Relaxed surfaces of Co2SnAs (P21/c)

Miller indices refer to the conventional cell with roughly a = 7.1 Å, b = 6.1 Å, c = 5.5 Å, beta = 90.2°. A slab's termination, or an adsorbate's site, needn't be the most stable one. Unless it was free, the lattice is the bulk crystal's, which may come from another functional.

A (010) slab (8 As, 16 Co and 8 Sn atoms), relaxed in r2SCAN+rVV10:
32
Lattice="5.313 0 0 0.0253 7.0402 0 0 0 25.8392" pbc="T T F"
As 1.528 6.289 6.968
Sn 1.48 2.691 7.334
Co 0.103 4.823 8.103
Co 0.097 0.573 8.209
Co 2.715 4.841 8.345
Co 2.655 0.579 8.557
Sn 4.125 2.693 9.006
As 4.231 6.178 9.496
As 1.125 0.871 10.246
Sn 1.229 4.337 10.423
Co 2.672 2.323 11.162
Co 2.649 6.398 11.168
Co 5.277 2.328 11.502
Co 5.31 6.406 11.636
Sn 3.867 4.343 12.323
As 3.754 0.877 12.544
As 1.584 6.163 13.295
Sn 1.471 2.697 13.517
Co 0.028 0.634 14.203
Co 0.062 4.712 14.338
Co 2.689 0.641 14.671
Co 2.666 4.717 14.678
Sn 4.109 2.703 15.417
As 4.213 6.169 15.594
As 1.108 0.862 16.343
Sn 1.213 4.347 16.834
Co 2.684 6.461 17.282
Co 2.623 2.2 17.494
Co 5.241 6.467 17.63
Co 5.235 2.217 17.736
Sn 3.858 4.349 18.506
As 3.809 0.751 18.871

A (011) slab (12 As, 24 Co and 12 Sn atoms), relaxed in r2SCAN+rVV10:
48
Lattice="7.0402 0 0 -0.0191 8.1305 0 0 0 25.3957" pbc="T T F"
Sn 2.875 1.971 7.119
As 6.476 1.37 7.197
As 6.367 5.081 7.546
Co 5.092 3.168 7.735
Sn 2.672 5.017 7.754
Co 2.054 7.596 7.764
Co 0.691 3.183 7.927
Co 6.458 7.3 7.981
Sn 4.298 7.809 9.302
Co 4.819 5.321 9.37
Co 0.59 5.372 9.506
Co 2.276 1.297 9.563
Co 6.428 1.359 9.565
As 0.817 7.667 9.765
Sn 4.335 2.802 10.129
As 0.861 3.071 10.165
Sn 2.706 5.263 11.06
As 6.126 5.042 11.232
As 6.148 0.399 11.754
Co 2.336 2.76 11.846
Co 4.672 6.773 11.825
Co 6.373 2.716 11.896
Co 0.624 6.709 11.893
Sn 2.698 0.276 11.973
Sn 4.324 3.196 13.422
Co 4.685 0.711 13.549
Co 0.649 0.756 13.498
Co 6.378 4.893 13.502
As 0.873 3.073 13.64
Co 2.33 4.829 13.57
As 0.877 6.56 14.163
Sn 4.297 6.339 14.334
As 6.16 0.401 15.23
Sn 2.686 0.67 15.266
As 6.186 3.935 15.63
Co 0.593 2.112 15.83
Co 4.746 2.175 15.832
Co 6.413 6.23 15.889
Co 2.184 6.281 16.025
Sn 2.704 3.793 16.093
Co 0.544 4.302 17.414
Co 6.331 0.289 17.467
Co 4.948 4.006 17.631
Sn 4.33 6.586 17.641
Co 1.93 0.304 17.66
As 0.635 6.521 17.849
As 0.545 2.101 18.198
Sn 4.146 1.5 18.276

A (100) slab (8 As, 16 Co and 8 Sn atoms), relaxed in r2SCAN+rVV10:
32
Lattice="5.313 0 0 0 6.1545 0 0 0 26.7076" pbc="T T F"
Sn 1.615 3.705 7.032
Sn 4.272 5.527 7.032
Co 2.626 1.293 7.572
Co 5.282 1.784 7.572
As 1.054 0.344 8.962
As 3.711 2.733 8.962
Co 0.032 4.344 9.19
Co 2.689 4.888 9.19
Co 2.624 1.271 10.496
Co 5.281 1.806 10.496
As 1.582 3.443 10.68
As 4.238 5.789 10.68
Co 0.02 4.419 12.13
Co 2.677 4.813 12.13
Sn 1.149 0.618 12.54
Sn 3.806 2.46 12.54
Sn 1.482 3.695 14.167
Sn 4.138 5.537 14.167
Co 2.611 1.342 14.578
Co 5.268 1.736 14.578
As 1.049 0.366 16.027
As 3.706 2.711 16.027
Co 0.007 4.348 16.212
Co 2.664 4.883 16.212
Co 2.599 1.267 17.517
Co 5.256 1.811 17.517
As 1.577 3.422 17.745
As 4.233 5.81 17.745
Co 0.006 4.371 19.135
Co 2.662 4.861 19.136
Sn 1.016 0.628 19.676
Sn 3.673 2.45 19.676

A (10-1) slab (12 As, 24 Co and 12 Sn atoms, net moment 5.3 μB), relaxed in r2SCAN+rVV10:
48
Lattice="6.1545 0 0 0 8.8048 0 0 0 26.4125" pbc="T T F"
Sn 0.77 2.604 7.133
As 2.749 6.998 7.083
Co 1.267 5.166 7.25
Co 1.933 0.313 7.657
Co 4.212 8.163 8.422
As 3.639 1.614 8.467
Sn 5.361 5.901 8.492
Co 5.022 3.371 8.697
Sn 2.546 4.291 9.245
Co 1.657 6.916 9.17
As 0.239 8.706 9.167
Co 1.231 2.018 9.653
Co 4.868 1.059 10.472
Sn 3.618 7.471 10.738
As 5.806 3.185 10.825
Co 4.4 4.984 10.822
As 2.724 1.521 11.349
Co 1.279 8.545 11.325
Sn 0.598 6.003 11.357
Co 1.826 3.655 11.74
Co 4.333 2.672 12.592
Sn 5.51 0.32 12.869
As 3.435 4.817 12.902
Co 4.827 6.616 12.926
Co 1.75 1.361 13.486
As 0.358 3.16 13.51
Sn 2.432 7.657 13.543
Co 1.255 5.305 13.821
Co 4.903 4.322 14.672
Sn 3.675 1.974 15.055
As 5.801 6.456 15.063
Co 4.357 8.237 15.087
Co 1.322 2.993 15.591
As 2.729 4.792 15.588
Sn 0.541 0.506 15.675
Co 1.791 6.918 15.941
Co 4.308 5.959 16.76
Co 4.735 1.061 17.242
Sn 5.623 3.686 17.167
As 3.317 8.075 17.246
Co 1.944 4.606 17.716
Sn 2.284 2.076 17.92
As 0.561 6.363 17.946
Co 1.135 8.618 17.99
Co 5.01 7.664 18.756
Co 4.344 2.811 19.162
As 5.826 0.979 19.33
Sn 3.847 5.373 19.28
